Relaxed structures from a DFT study of BuSH adsorbed on bare Rh(111)

They can include metastable forms and reference structures, such as a clean host or a free molecule. Learned potentials proposed many of the starting structures, and made any amorphous part.

A slab (C4H10Rh64S), relaxed in r2SCAN+rVV10 with the first 32 atoms held:
79
Lattice="10.7142 0 0 -5.3571 9.2788 0 0 0 27" pbc="T T F"
Rh 0 1.546 5
Rh 2.679 1.546 5
Rh 5.357 1.546 5
Rh 8.036 1.546 5
Rh -1.339 3.866 5
Rh 1.339 3.866 5
Rh 4.018 3.866 5
Rh 6.696 3.866 5
Rh -2.679 6.186 5
Rh 0 6.186 5
Rh 2.679 6.186 5
Rh 5.357 6.186 5
Rh -4.018 8.506 5
Rh -1.339 8.506 5
Rh 1.339 8.506 5
Rh 4.018 8.506 5
Rh 1.339 0.773 7.187
Rh 4.018 0.773 7.187
Rh 6.696 0.773 7.187
Rh 9.375 0.773 7.187
Rh 0 3.093 7.187
Rh 2.679 3.093 7.187
Rh 5.357 3.093 7.187
Rh 8.036 3.093 7.187
Rh -1.339 5.413 7.187
Rh 1.339 5.413 7.187
Rh 4.018 5.413 7.187
Rh 6.696 5.413 7.187
Rh -2.679 7.732 7.187
Rh 0 7.732 7.187
Rh 2.679 7.732 7.187
Rh 5.357 7.732 7.187
Rh 0.001 0.005 9.331
Rh 5.35 0.005 9.335
Rh 8.03 0.001 9.333
Rh -1.339 2.323 9.329
Rh 1.337 2.324 9.338
Rh 4.009 2.321 9.339
Rh 6.688 2.321 9.335
Rh -2.676 4.643 9.331
Rh 2.673 4.636 9.346
Rh 5.346 4.639 9.331
Rh -4.018 6.965 9.331
Rh -1.342 6.963 9.34
Rh 1.336 6.96 9.335
Rh 4.009 6.959 9.333
Rh 2.677 0.022 9.364
Rh 0.014 4.632 9.369
Rh -0.064 1.524 11.476
Rh 5.37 1.544 11.493
Rh 8.022 1.55 11.487
Rh -1.376 3.876 11.49
Rh 4.049 3.884 11.482
Rh 6.69 3.87 11.483
Rh -2.688 6.19 11.489
Rh -0.014 6.204 11.497
Rh 2.671 6.209 11.489
Rh 5.354 6.193 11.486
Rh -4.032 8.491 11.484
Rh -1.343 8.503 11.497
Rh 1.332 8.512 11.49
Rh 4.006 8.51 11.486
Rh 2.678 1.514 11.601
Rh 1.295 3.901 11.608
S 1.936 2.664 13.375
H 4.495 4.02 13.815
H 2.686 5.715 13.924
H 0.931 2.034 14.041
H 5.105 6.509 13.992
C 3.922 4.154 14.755
C 3.334 5.556 14.804
C 4.418 6.62 14.843
H 3.997 7.626 14.783
C 2.921 3.033 14.91
H 3.4 2.081 15.141
H 4.667 4.038 15.552
H 2.17 3.26 15.67
H 2.679 5.652 15.678
H 5.015 6.545 15.756

A slab (C4H10Rh64S), relaxed in r2SCAN+rVV10 with the first 32 atoms held:
79
Lattice="10.7142 0 0 -5.3571 9.2788 0 0 0 27" pbc="T T F"
Rh 0 1.546 5
Rh 2.679 1.546 5
Rh 5.357 1.546 5
Rh 8.036 1.546 5
Rh -1.339 3.866 5
Rh 1.339 3.866 5
Rh 4.018 3.866 5
Rh 6.696 3.866 5
Rh -2.679 6.186 5
Rh 0 6.186 5
Rh 2.679 6.186 5
Rh 5.357 6.186 5
Rh -4.018 8.506 5
Rh -1.339 8.506 5
Rh 1.339 8.506 5
Rh 4.018 8.506 5
Rh 1.339 0.773 7.187
Rh 4.018 0.773 7.187
Rh 6.696 0.773 7.187
Rh 9.375 0.773 7.187
Rh 0 3.093 7.187
Rh 2.679 3.093 7.187
Rh 5.357 3.093 7.187
Rh 8.036 3.093 7.187
Rh -1.339 5.413 7.187
Rh 1.339 5.413 7.187
Rh 4.018 5.413 7.187
Rh 6.696 5.413 7.187
Rh -2.679 7.732 7.187
Rh 0 7.732 7.187
Rh 2.679 7.732 7.187
Rh 5.357 7.732 7.187
Rh -1.344 2.328 9.33
Rh 1.333 2.325 9.336
Rh 4.014 2.324 9.334
Rh 6.692 2.326 9.336
Rh -2.68 4.648 9.347
Rh -0.007 4.646 9.339
Rh 2.671 4.643 9.336
Rh 5.356 4.642 9.337
Rh -1.345 6.959 9.338
Rh 4.014 6.959 9.342
Rh -2.682 9.278 9.325
Rh -0.004 9.276 9.33
Rh 2.672 9.275 9.334
Rh 5.355 9.275 9.331
Rh -4.005 6.952 9.369
Rh 1.323 6.951 9.36
Rh -0.011 1.552 11.487
Rh 2.668 1.556 11.486
Rh 5.352 1.556 11.492
Rh 8.03 1.551 11.491
Rh -1.345 3.825 11.477
Rh 1.346 3.854 11.494
Rh 4.01 3.869 11.491
Rh 6.675 3.858 11.493
Rh 2.682 6.188 11.495
Rh 5.339 6.187 11.498
Rh -4.046 8.532 11.488
Rh 1.348 8.524 11.484
Rh 4.011 8.514 11.491
Rh -1.355 8.571 11.471
Rh -2.724 6.205 11.61
Rh 0.028 6.193 11.583
S -1.311 6.263 13.373
H 0.857 7.967 13.86
H -1.696 8.492 13.998
H -1.224 5.262 14.291
H 7.738 0.578 14.424
H 5.266 0.895 14.475
C -1.158 7.695 14.526
C 0.282 8.091 14.794
C 5.757 0.269 15.233
C 7.21 0.698 15.376
H -1.724 7.433 15.424
H 0.741 7.418 15.526
H 7.285 1.747 15.666
H 7.732 0.099 16.126
H 5.214 0.428 16.171

A slab (C4H10Rh64S), relaxed in r2SCAN+rVV10 with the first 32 atoms held:
79
Lattice="10.7142 0 0 -5.3571 9.2788 0 0 0 27" pbc="T T F"
Rh 0 1.546 5
Rh 2.679 1.546 5
Rh 5.357 1.546 5
Rh 8.036 1.546 5
Rh -1.339 3.866 5
Rh 1.339 3.866 5
Rh 4.018 3.866 5
Rh 6.696 3.866 5
Rh -2.679 6.186 5
Rh 0 6.186 5
Rh 2.679 6.186 5
Rh 5.357 6.186 5
Rh -4.018 8.506 5
Rh -1.339 8.506 5
Rh 1.339 8.506 5
Rh 4.018 8.506 5
Rh 1.339 0.773 7.187
Rh 4.018 0.773 7.187
Rh 6.696 0.773 7.187
Rh 9.375 0.773 7.187
Rh 0 3.093 7.187
Rh 2.679 3.093 7.187
Rh 5.357 3.093 7.187
Rh 8.036 3.093 7.187
Rh -1.339 5.413 7.187
Rh 1.339 5.413 7.187
Rh 4.018 5.413 7.187
Rh 6.696 5.413 7.187
Rh -2.679 7.732 7.187
Rh 0 7.732 7.187
Rh 2.679 7.732 7.187
Rh 5.357 7.732 7.187
Rh -1.343 2.328 9.328
Rh 1.333 2.326 9.336
Rh 4.015 2.323 9.335
Rh 6.692 2.326 9.336
Rh -2.68 4.647 9.345
Rh -0.007 4.646 9.339
Rh 2.671 4.643 9.336
Rh 5.355 4.641 9.337
Rh -1.344 6.958 9.338
Rh 4.014 6.959 9.342
Rh -2.681 9.278 9.327
Rh -0.004 9.275 9.332
Rh 2.673 9.275 9.333
Rh 5.356 9.274 9.332
Rh -4.005 6.952 9.369
Rh 1.322 6.951 9.362
Rh -0.011 1.553 11.487
Rh 2.667 1.555 11.487
Rh 5.353 1.555 11.495
Rh 8.031 1.55 11.487
Rh -1.345 3.824 11.476
Rh 1.347 3.854 11.494
Rh 4.01 3.87 11.491
Rh 6.675 3.858 11.492
Rh 2.681 6.188 11.496
Rh 5.338 6.187 11.498
Rh -4.046 8.533 11.489
Rh 1.35 8.525 11.486
Rh 4.01 8.514 11.491
Rh -1.354 8.569 11.473
Rh -2.727 6.204 11.606
Rh 0.03 6.197 11.588
S -1.327 6.228 13.364
H -1.64 8.459 14.01
H 0.841 7.969 14.135
H 6.051 1.221 14.211
H -1.254 5.209 14.263
C -1.22 7.613 14.567
H 4.361 1.195 14.715
C 0.201 7.875 15.024
C 5.389 1.147 15.083
H -1.901 7.364 15.386
H 0.571 7.012 15.587
H 5.555 2.033 15.699
C 0.316 9.148 15.866
H 1.334 9.19 16.265
H -0.352 9.08 16.732

A slab (C4H10Rh64S), relaxed in r2SCAN+rVV10 with the first 32 atoms held:
79
Lattice="10.7142 0 0 -5.3571 9.2788 0 0 0 27" pbc="T T F"
Rh 0 1.546 5
Rh 2.679 1.546 5
Rh 5.357 1.546 5
Rh 8.036 1.546 5
Rh -1.339 3.866 5
Rh 1.339 3.866 5
Rh 4.018 3.866 5
Rh 6.696 3.866 5
Rh -2.679 6.186 5
Rh 0 6.186 5
Rh 2.679 6.186 5
Rh 5.357 6.186 5
Rh -4.018 8.506 5
Rh -1.339 8.506 5
Rh 1.339 8.506 5
Rh 4.018 8.506 5
Rh 1.339 0.773 7.187
Rh 4.018 0.773 7.187
Rh 6.696 0.773 7.187
Rh 9.375 0.773 7.187
Rh 0 3.093 7.187
Rh 2.679 3.093 7.187
Rh 5.357 3.093 7.187
Rh 8.036 3.093 7.187
Rh -1.339 5.413 7.187
Rh 1.339 5.413 7.187
Rh 4.018 5.413 7.187
Rh 6.696 5.413 7.187
Rh -2.679 7.732 7.187
Rh 0 7.732 7.187
Rh 2.679 7.732 7.187
Rh 5.357 7.732 7.187
Rh 0.003 0.007 9.331
Rh 2.68 0.002 9.336
Rh 5.355 -0.001 9.333
Rh 8.028 0 9.332
Rh -1.338 2.33 9.336
Rh 1.336 2.331 9.348
Rh 4.013 2.325 9.332
Rh 6.692 2.324 9.334
Rh -2.674 4.643 9.337
Rh 0.001 4.649 9.346
Rh 2.667 4.64 9.332
Rh 5.35 4.641 9.337
Rh -4.013 6.962 9.328
Rh 1.323 6.956 9.345
Rh 4.004 6.957 9.337
Rh -1.333 6.956 9.363
Rh -0.01 1.541 11.482
Rh 2.674 1.548 11.487
Rh 8.028 1.546 11.487
Rh 5.349 1.552 11.486
Rh -1.389 3.841 11.491
Rh 4.027 3.863 11.488
Rh 6.685 3.871 11.491
Rh -2.725 6.184 11.52
Rh 2.707 6.222 11.477
Rh 5.361 6.197 11.484
Rh -4.039 8.518 11.485
Rh -1.347 8.541 11.524
Rh 1.342 8.542 11.483
Rh 4.016 8.521 11.482
Rh 1.336 3.841 11.566
Rh 0.01 6.18 11.666
H -1.383 6.999 12.501
S 0.769 4.945 13.452
H 2.699 6.471 13.582
H 3.49 3.994 13.719
H 4.955 5.986 14.135
H 5.908 3.682 14.243
C 2.271 5.682 14.242
C 3.334 4.658 14.594
C 4.668 5.304 14.953
H 1.898 6.215 15.122
C 5.769 4.275 15.155
H 2.984 4.003 15.398
H 6.722 4.753 15.387
H 4.554 5.929 15.845
H 5.526 3.583 15.965

A slab (C4H10Rh64S), relaxed in r2SCAN+rVV10 with the first 32 atoms held:
79
Lattice="10.7142 0 0 -5.3571 9.2788 0 0 0 27" pbc="T T F"
Rh 0 1.546 5
Rh 2.679 1.546 5
Rh 5.357 1.546 5
Rh 8.036 1.546 5
Rh -1.339 3.866 5
Rh 1.339 3.866 5
Rh 4.018 3.866 5
Rh 6.696 3.866 5
Rh -2.679 6.186 5
Rh 0 6.186 5
Rh 2.679 6.186 5
Rh 5.357 6.186 5
Rh -4.018 8.506 5
Rh -1.339 8.506 5
Rh 1.339 8.506 5
Rh 4.018 8.506 5
Rh 1.339 0.773 7.187
Rh 4.018 0.773 7.187
Rh 6.696 0.773 7.187
Rh 9.375 0.773 7.187
Rh 0 3.093 7.187
Rh 2.679 3.093 7.187
Rh 5.357 3.093 7.187
Rh 8.036 3.093 7.187
Rh -1.339 5.413 7.187
Rh 1.339 5.413 7.187
Rh 4.018 5.413 7.187
Rh 6.696 5.413 7.187
Rh -2.679 7.732 7.187
Rh 0 7.732 7.187
Rh 2.679 7.732 7.187
Rh 5.357 7.732 7.187
Rh 1.334 2.334 9.332
Rh 4.015 2.323 9.335
Rh 6.694 2.322 9.335
Rh 9.368 2.325 9.331
Rh -2.678 4.643 9.341
Rh 5.354 4.641 9.332
Rh 2.672 4.656 9.348
Rh 1.329 6.958 9.329
Rh 4.007 6.958 9.344
Rh 6.695 6.958 9.335
Rh -2.668 9.273 9.326
Rh 5.344 9.276 9.331
Rh -0.003 4.654 9.357
Rh -1.334 6.955 9.352
Rh 0.01 9.268 9.356
Rh 2.666 9.271 9.355
Rh -0.004 1.549 11.481
Rh 2.669 1.55 11.482
Rh 5.341 1.571 11.493
Rh 8.033 1.565 11.488
Rh -1.357 3.83 11.515
Rh 1.35 3.825 11.492
Rh 4.027 3.854 11.492
Rh 6.678 3.862 11.491
Rh -2.732 6.207 11.52
Rh 5.364 6.184 11.491
Rh -4.025 8.516 11.482
Rh 4.05 8.528 11.484
Rh -1.391 8.55 11.488
Rh -0.03 6.188 11.599
Rh 2.737 6.155 11.559
Rh 1.332 8.579 11.577
H -1.397 5.392 12.494
S 1.393 6.964 13.128
H 1.484 4.112 13.752
H -0.534 2.839 14.502
H -0.503 5.363 14.69
H 0.946 1.919 14.763
C 1.214 4.068 14.825
C 1.207 6.632 14.934
C 0.399 2.811 15.074
C 0.463 5.335 15.206
H 2.226 6.63 15.327
H 0.672 7.504 15.314
H 2.172 4.024 15.356
H 0.143 2.705 16.132
H 0.24 5.316 16.281

A slab (C4H10Rh64S), relaxed in r2SCAN+rVV10 with the first 32 atoms held:
79
Lattice="10.7142 0 0 -5.3571 9.2788 0 0 0 27" pbc="T T F"
Rh 0 1.546 5
Rh 2.679 1.546 5
Rh 5.357 1.546 5
Rh 8.036 1.546 5
Rh -1.339 3.866 5
Rh 1.339 3.866 5
Rh 4.018 3.866 5
Rh 6.696 3.866 5
Rh -2.679 6.186 5
Rh 0 6.186 5
Rh 2.679 6.186 5
Rh 5.357 6.186 5
Rh -4.018 8.506 5
Rh -1.339 8.506 5
Rh 1.339 8.506 5
Rh 4.018 8.506 5
Rh 1.339 0.773 7.187
Rh 4.018 0.773 7.187
Rh 6.696 0.773 7.187
Rh 9.375 0.773 7.187
Rh 0 3.093 7.187
Rh 2.679 3.093 7.187
Rh 5.357 3.093 7.187
Rh 8.036 3.093 7.187
Rh -1.339 5.413 7.187
Rh 1.339 5.413 7.187
Rh 4.018 5.413 7.187
Rh 6.696 5.413 7.187
Rh -2.679 7.732 7.187
Rh 0 7.732 7.187
Rh 2.679 7.732 7.187
Rh 5.357 7.732 7.187
Rh -1.343 2.328 9.334
Rh 1.333 2.331 9.334
Rh 4.012 2.325 9.332
Rh 6.692 2.323 9.333
Rh -2.678 4.643 9.336
Rh 2.671 4.645 9.333
Rh 5.349 4.642 9.332
Rh -0.004 4.653 9.347
Rh 1.332 6.95 9.343
Rh -4.019 6.96 9.339
Rh 4.008 6.957 9.346
Rh -2.681 9.275 9.325
Rh -0.002 9.273 9.331
Rh 2.67 9.274 9.334
Rh 5.352 9.275 9.334
Rh -1.334 6.956 9.364
Rh -0.009 1.554 11.489
Rh 2.667 1.551 11.482
Rh 5.341 1.563 11.482
Rh 8.034 1.561 11.489
Rh 1.333 3.836 11.482
Rh -1.359 3.855 11.488
Rh 4.022 3.859 11.486
Rh 6.687 3.871 11.488
Rh -2.712 6.176 11.525
Rh 5.353 6.185 11.487
Rh -4.038 8.521 11.485
Rh 4.023 8.518 11.482
Rh -1.374 8.557 11.514
Rh 1.328 8.561 11.479
Rh 2.697 6.194 11.571
Rh 0.013 6.192 11.679
H -1.379 6.993 12.503
S 1.46 6.154 13.458
H 1.042 8.57 13.615
H 3.595 8.055 13.786
H 7.925 1.026 14.156
H -0.316 0.734 14.323
C 1.52 7.815 14.276
C 2.926 8.249 14.646
C 8.361 0.454 14.991
H 0.864 7.73 15.148
C 9.792 0.915 15.219
H -0.879 1.983 15.436
H 3.314 7.634 15.466
H 7.74 0.671 15.867
H 10.258 0.378 16.048

The free adsorbate (C4H10S), relaxed in r2SCAN+rVV10:
15
C4H10S
C 0.975 1.977 0.033
C -0.111 0.912 0.076
C 0.466 -0.498 0.102
C -0.577 -1.599 0.224
S -1.686 -1.579 -1.234
H 1.628 1.909 0.906
H 1.6 1.861 -0.855
H 0.55 2.982 0.011
H -0.771 1.024 -0.789
H -0.742 1.057 0.96
H 1.068 -0.667 -0.797
H 1.147 -0.591 0.955
H -1.174 -1.458 1.127
H -0.093 -2.573 0.272
H -2.282 -2.757 -0.992

A slab (C4H10Rh64S), relaxed in rev-vdW-DF2 with the first 32 atoms held:
79
Lattice="10.7806 0 0 -5.3903 9.3363 0 0 0 27.1674" pbc="T T F"
Rh 0 1.556 5.031
Rh 2.696 1.556 5.031
Rh 5.39 1.556 5.031
Rh 8.086 1.556 5.031
Rh -1.347 3.89 5.031
Rh 1.347 3.89 5.031
Rh 4.043 3.89 5.031
Rh 6.737 3.89 5.031
Rh -2.696 6.224 5.031
Rh 0 6.224 5.031
Rh 2.696 6.224 5.031
Rh 5.39 6.224 5.031
Rh -4.043 8.559 5.031
Rh -1.347 8.559 5.031
Rh 1.347 8.559 5.031
Rh 4.043 8.559 5.031
Rh 1.347 0.778 7.232
Rh 4.043 0.778 7.232
Rh 6.737 0.778 7.232
Rh 9.433 0.778 7.232
Rh 0 3.112 7.232
Rh 2.696 3.112 7.232
Rh 5.39 3.112 7.232
Rh 8.086 3.112 7.232
Rh -1.347 5.447 7.232
Rh 1.347 5.447 7.232
Rh 4.043 5.447 7.232
Rh 6.738 5.447 7.232
Rh -2.696 7.78 7.232
Rh 0 7.78 7.232
Rh 2.696 7.78 7.232
Rh 5.39 7.78 7.232
Rh 0 0.005 9.391
Rh 2.692 0.022 9.423
Rh 5.383 0.005 9.396
Rh 8.079 0.002 9.394
Rh -1.35 2.338 9.389
Rh 1.344 2.339 9.399
Rh 4.034 2.336 9.4
Rh 6.729 2.337 9.395
Rh -2.694 4.672 9.392
Rh 0.013 4.661 9.429
Rh 2.689 4.667 9.406
Rh 5.38 4.668 9.39
Rh -4.044 7.009 9.392
Rh -1.351 7.007 9.4
Rh 1.342 7.005 9.395
Rh 4.034 7.004 9.392
Rh -0.062 1.534 11.546
Rh 5.403 1.554 11.565
Rh 8.072 1.56 11.56
Rh -1.384 3.899 11.563
Rh 4.074 3.909 11.555
Rh 6.731 3.895 11.556
Rh -2.705 6.229 11.562
Rh -0.014 6.242 11.569
Rh 2.688 6.248 11.559
Rh 5.386 6.231 11.555
Rh -4.058 8.544 11.557
Rh -1.351 8.556 11.569
Rh 1.34 8.565 11.563
Rh 4.031 8.562 11.558
Rh 2.694 1.524 11.663
Rh 1.305 3.926 11.672
S 1.969 2.686 13.466
H 4.495 4.13 13.915
H 0.958 2.046 14.136
H 2.621 5.745 14.098
H 4.984 6.68 14.197
C 3.931 4.205 14.875
C 2.986 3.03 15.006
C 3.275 5.58 14.981
C 4.305 6.7 15.07
H 3.825 7.689 15.083
H 3.516 2.083 15.179
H 4.702 4.096 15.661
H 2.236 3.187 15.796
H 2.607 5.606 15.861
H 4.925 6.601 15.976

A slab (C4H10Rh64S), relaxed in vdW-DF2 with the first 32 atoms held:
79
Lattice="11.1738 0 0 -5.5869 9.6768 0 0 0 28.1583" pbc="T T F"
Rh 0 1.612 5.215
Rh 2.794 1.612 5.215
Rh 5.587 1.612 5.215
Rh 8.381 1.612 5.215
Rh -1.396 4.032 5.215
Rh 1.396 4.032 5.215
Rh 4.19 4.032 5.215
Rh 6.983 4.032 5.215
Rh -2.794 6.451 5.215
Rh 0 6.451 5.215
Rh 2.794 6.451 5.215
Rh 5.587 6.451 5.215
Rh -4.19 8.871 5.215
Rh -1.396 8.871 5.215
Rh 1.396 8.871 5.215
Rh 4.19 8.871 5.215
Rh 1.396 0.806 7.495
Rh 4.19 0.806 7.495
Rh 6.983 0.806 7.495
Rh 9.777 0.806 7.495
Rh 0 3.226 7.495
Rh 2.794 3.226 7.495
Rh 5.587 3.226 7.495
Rh 8.381 3.226 7.495
Rh -1.396 5.645 7.495
Rh 1.396 5.645 7.495
Rh 4.19 5.645 7.495
Rh 6.983 5.645 7.495
Rh -2.794 8.064 7.495
Rh 0 8.064 7.495
Rh 2.794 8.064 7.495
Rh 5.587 8.064 7.495
Rh 0 0.004 9.727
Rh 5.578 0.006 9.734
Rh 8.373 0.002 9.732
Rh -1.4 2.424 9.725
Rh 1.393 2.424 9.742
Rh 4.179 2.421 9.74
Rh 6.974 2.422 9.733
Rh -2.791 4.845 9.729
Rh 2.787 4.836 9.743
Rh 5.577 4.839 9.724
Rh -4.188 7.267 9.728
Rh -1.4 7.264 9.739
Rh 1.391 7.26 9.732
Rh 4.182 7.26 9.73
Rh 2.791 0.033 9.778
Rh 0.022 4.827 9.782
Rh -0.08 1.583 11.954
Rh 5.599 1.613 11.984
Rh 8.362 1.617 11.981
Rh -1.438 4.039 11.984
Rh 6.979 4.039 11.975
Rh 4.235 4.062 11.956
Rh -2.804 6.457 11.982
Rh -0.013 6.472 11.992
Rh 2.787 6.476 11.973
Rh 5.582 6.46 11.975
Rh -4.208 8.854 11.978
Rh -1.4 8.869 11.993
Rh 1.387 8.875 11.985
Rh 4.174 8.869 11.981
Rh 2.783 1.58 12.107
Rh 1.344 4.068 12.099
S 2.103 2.768 14.048
H 4.65 4.286 14.59
H 1.123 2.092 14.705
H 2.625 5.728 14.914
H 4.888 6.874 14.935
C 4.093 4.255 15.538
H 3.833 2.084 15.608
C 3.233 2.992 15.588
C 3.327 5.577 15.742
C 4.274 6.788 15.837
H 3.712 7.718 15.942
H 4.854 4.147 16.322
H 2.537 3.001 16.428
H 2.722 5.507 16.655
H 4.947 6.695 16.695

A slab (C4H10Rh64S), relaxed in rev-vdW-DF2 with the first 32 atoms held:
79
Lattice="10.7806 0 0 -5.3903 9.3363 0 0 0 27.1674" pbc="T T F"
Rh 0 1.556 5.031
Rh 2.696 1.556 5.031
Rh 5.39 1.556 5.031
Rh 8.086 1.556 5.031
Rh -1.347 3.89 5.031
Rh 1.347 3.89 5.031
Rh 4.043 3.89 5.031
Rh 6.737 3.89 5.031
Rh -2.696 6.224 5.031
Rh 0 6.224 5.031
Rh 2.696 6.224 5.031
Rh 5.39 6.224 5.031
Rh -4.043 8.559 5.031
Rh -1.347 8.559 5.031
Rh 1.347 8.559 5.031
Rh 4.043 8.559 5.031
Rh 1.347 0.778 7.232
Rh 4.043 0.778 7.232
Rh 6.737 0.778 7.232
Rh 9.433 0.778 7.232
Rh 0 3.112 7.232
Rh 2.696 3.112 7.232
Rh 5.39 3.112 7.232
Rh 8.086 3.112 7.232
Rh -1.347 5.447 7.232
Rh 1.347 5.447 7.232
Rh 4.043 5.447 7.232
Rh 6.738 5.447 7.232
Rh -2.696 7.78 7.232
Rh 0 7.78 7.232
Rh 2.696 7.78 7.232
Rh 5.39 7.78 7.232
Rh 1.342 2.347 9.391
Rh 4.039 2.338 9.395
Rh 6.734 2.337 9.395
Rh 9.425 2.34 9.392
Rh -2.697 4.673 9.401
Rh -0.004 4.683 9.417
Rh 2.688 4.685 9.408
Rh 5.387 4.67 9.392
Rh -1.343 6.999 9.414
Rh 1.337 7.003 9.389
Rh 4.031 7.001 9.405
Rh 6.735 7.002 9.395
Rh -2.687 9.332 9.387
Rh 0.008 9.327 9.415
Rh 2.683 9.329 9.414
Rh 5.378 9.335 9.39
Rh -0.005 1.56 11.553
Rh 2.685 1.56 11.555
Rh 5.374 1.581 11.565
Rh 8.084 1.575 11.56
Rh 1.358 3.849 11.563
Rh -1.364 3.855 11.585
Rh 4.051 3.878 11.565
Rh 6.72 3.887 11.564
Rh -2.747 6.244 11.592
Rh 2.754 6.192 11.626
Rh 5.398 6.223 11.564
Rh -4.05 8.568 11.555
Rh -1.398 8.602 11.561
Rh 1.34 8.635 11.64
Rh 4.075 8.581 11.557
Rh -0.03 6.223 11.665
H -1.403 5.425 12.579
S 1.399 7.016 13.204
H 1.537 4.159 13.908
H -0.398 2.82 14.78
H -0.475 5.391 14.806
C 1.298 4.162 14.996
C 1.195 6.732 15.029
H 1.145 1.99 15.066
C 0.552 2.877 15.336
C 0.494 5.415 15.333
H 2.216 6.784 15.436
H 0.618 7.604 15.37
H 2.277 4.193 15.508
H 0.32 2.821 16.411
H 0.26 5.421 16.414

A slab (C4H10Rh64S), relaxed in vdW-DF2 with the first 32 atoms held:
79
Lattice="11.1738 0 0 -5.5869 9.6768 0 0 0 28.1583" pbc="T T F"
Rh 0 1.612 5.215
Rh 2.794 1.612 5.215
Rh 5.587 1.612 5.215
Rh 8.381 1.612 5.215
Rh -1.396 4.032 5.215
Rh 1.396 4.032 5.215
Rh 4.19 4.032 5.215
Rh 6.983 4.032 5.215
Rh -2.794 6.451 5.215
Rh 0 6.451 5.215
Rh 2.794 6.451 5.215
Rh 5.587 6.451 5.215
Rh -4.19 8.871 5.215
Rh -1.396 8.871 5.215
Rh 1.396 8.871 5.215
Rh 4.19 8.871 5.215
Rh 1.396 0.806 7.495
Rh 4.19 0.806 7.495
Rh 6.983 0.806 7.495
Rh 9.777 0.806 7.495
Rh 0 3.226 7.495
Rh 2.794 3.226 7.495
Rh 5.587 3.226 7.495
Rh 8.381 3.226 7.495
Rh -1.396 5.645 7.495
Rh 1.396 5.645 7.495
Rh 4.19 5.645 7.495
Rh 6.983 5.645 7.495
Rh -2.794 8.064 7.495
Rh 0 8.064 7.495
Rh 2.794 8.064 7.495
Rh 5.587 8.064 7.495
Rh 1.391 2.433 9.724
Rh 4.187 2.423 9.734
Rh 6.98 2.422 9.733
Rh 9.769 2.426 9.73
Rh -2.794 4.843 9.742
Rh 5.584 4.841 9.73
Rh 1.387 7.258 9.728
Rh 4.174 7.255 9.749
Rh 6.982 7.256 9.734
Rh -2.784 9.671 9.722
Rh 5.574 9.675 9.726
Rh -0.005 4.858 9.762
Rh 2.785 4.861 9.751
Rh -1.388 7.251 9.759
Rh 0.013 9.665 9.759
Rh 2.779 9.667 9.758
Rh -0.003 1.617 11.971
Rh 2.782 1.616 11.973
Rh 5.567 1.642 11.988
Rh 8.379 1.636 11.981
Rh -1.412 3.985 12.013
Rh 1.41 3.979 11.971
Rh 4.198 4.016 11.986
Rh 6.962 4.028 11.983
Rh 5.597 6.449 11.985
Rh -2.853 6.477 12.022
Rh -4.196 8.881 11.974
Rh -1.455 8.923 11.977
Rh 4.231 8.898 11.971
Rh 2.865 6.411 12.068
Rh -0.029 6.452 12.102
Rh 1.387 8.963 12.075
H -1.46 5.624 12.962
S 1.449 7.274 13.69
H 1.508 4.384 14.619
H -0.553 3.171 15.39
H -0.509 5.753 15.366
C 1.218 7.032 15.571
C 1.199 4.44 15.671
H 0.91 2.281 15.813
C 0.438 5.758 15.917
H 0.694 7.938 15.878
C 0.351 3.2 16.005
H 2.232 7.037 15.971
H 2.123 4.437 16.261
H 0.176 5.83 16.982
H 0.046 3.199 17.056
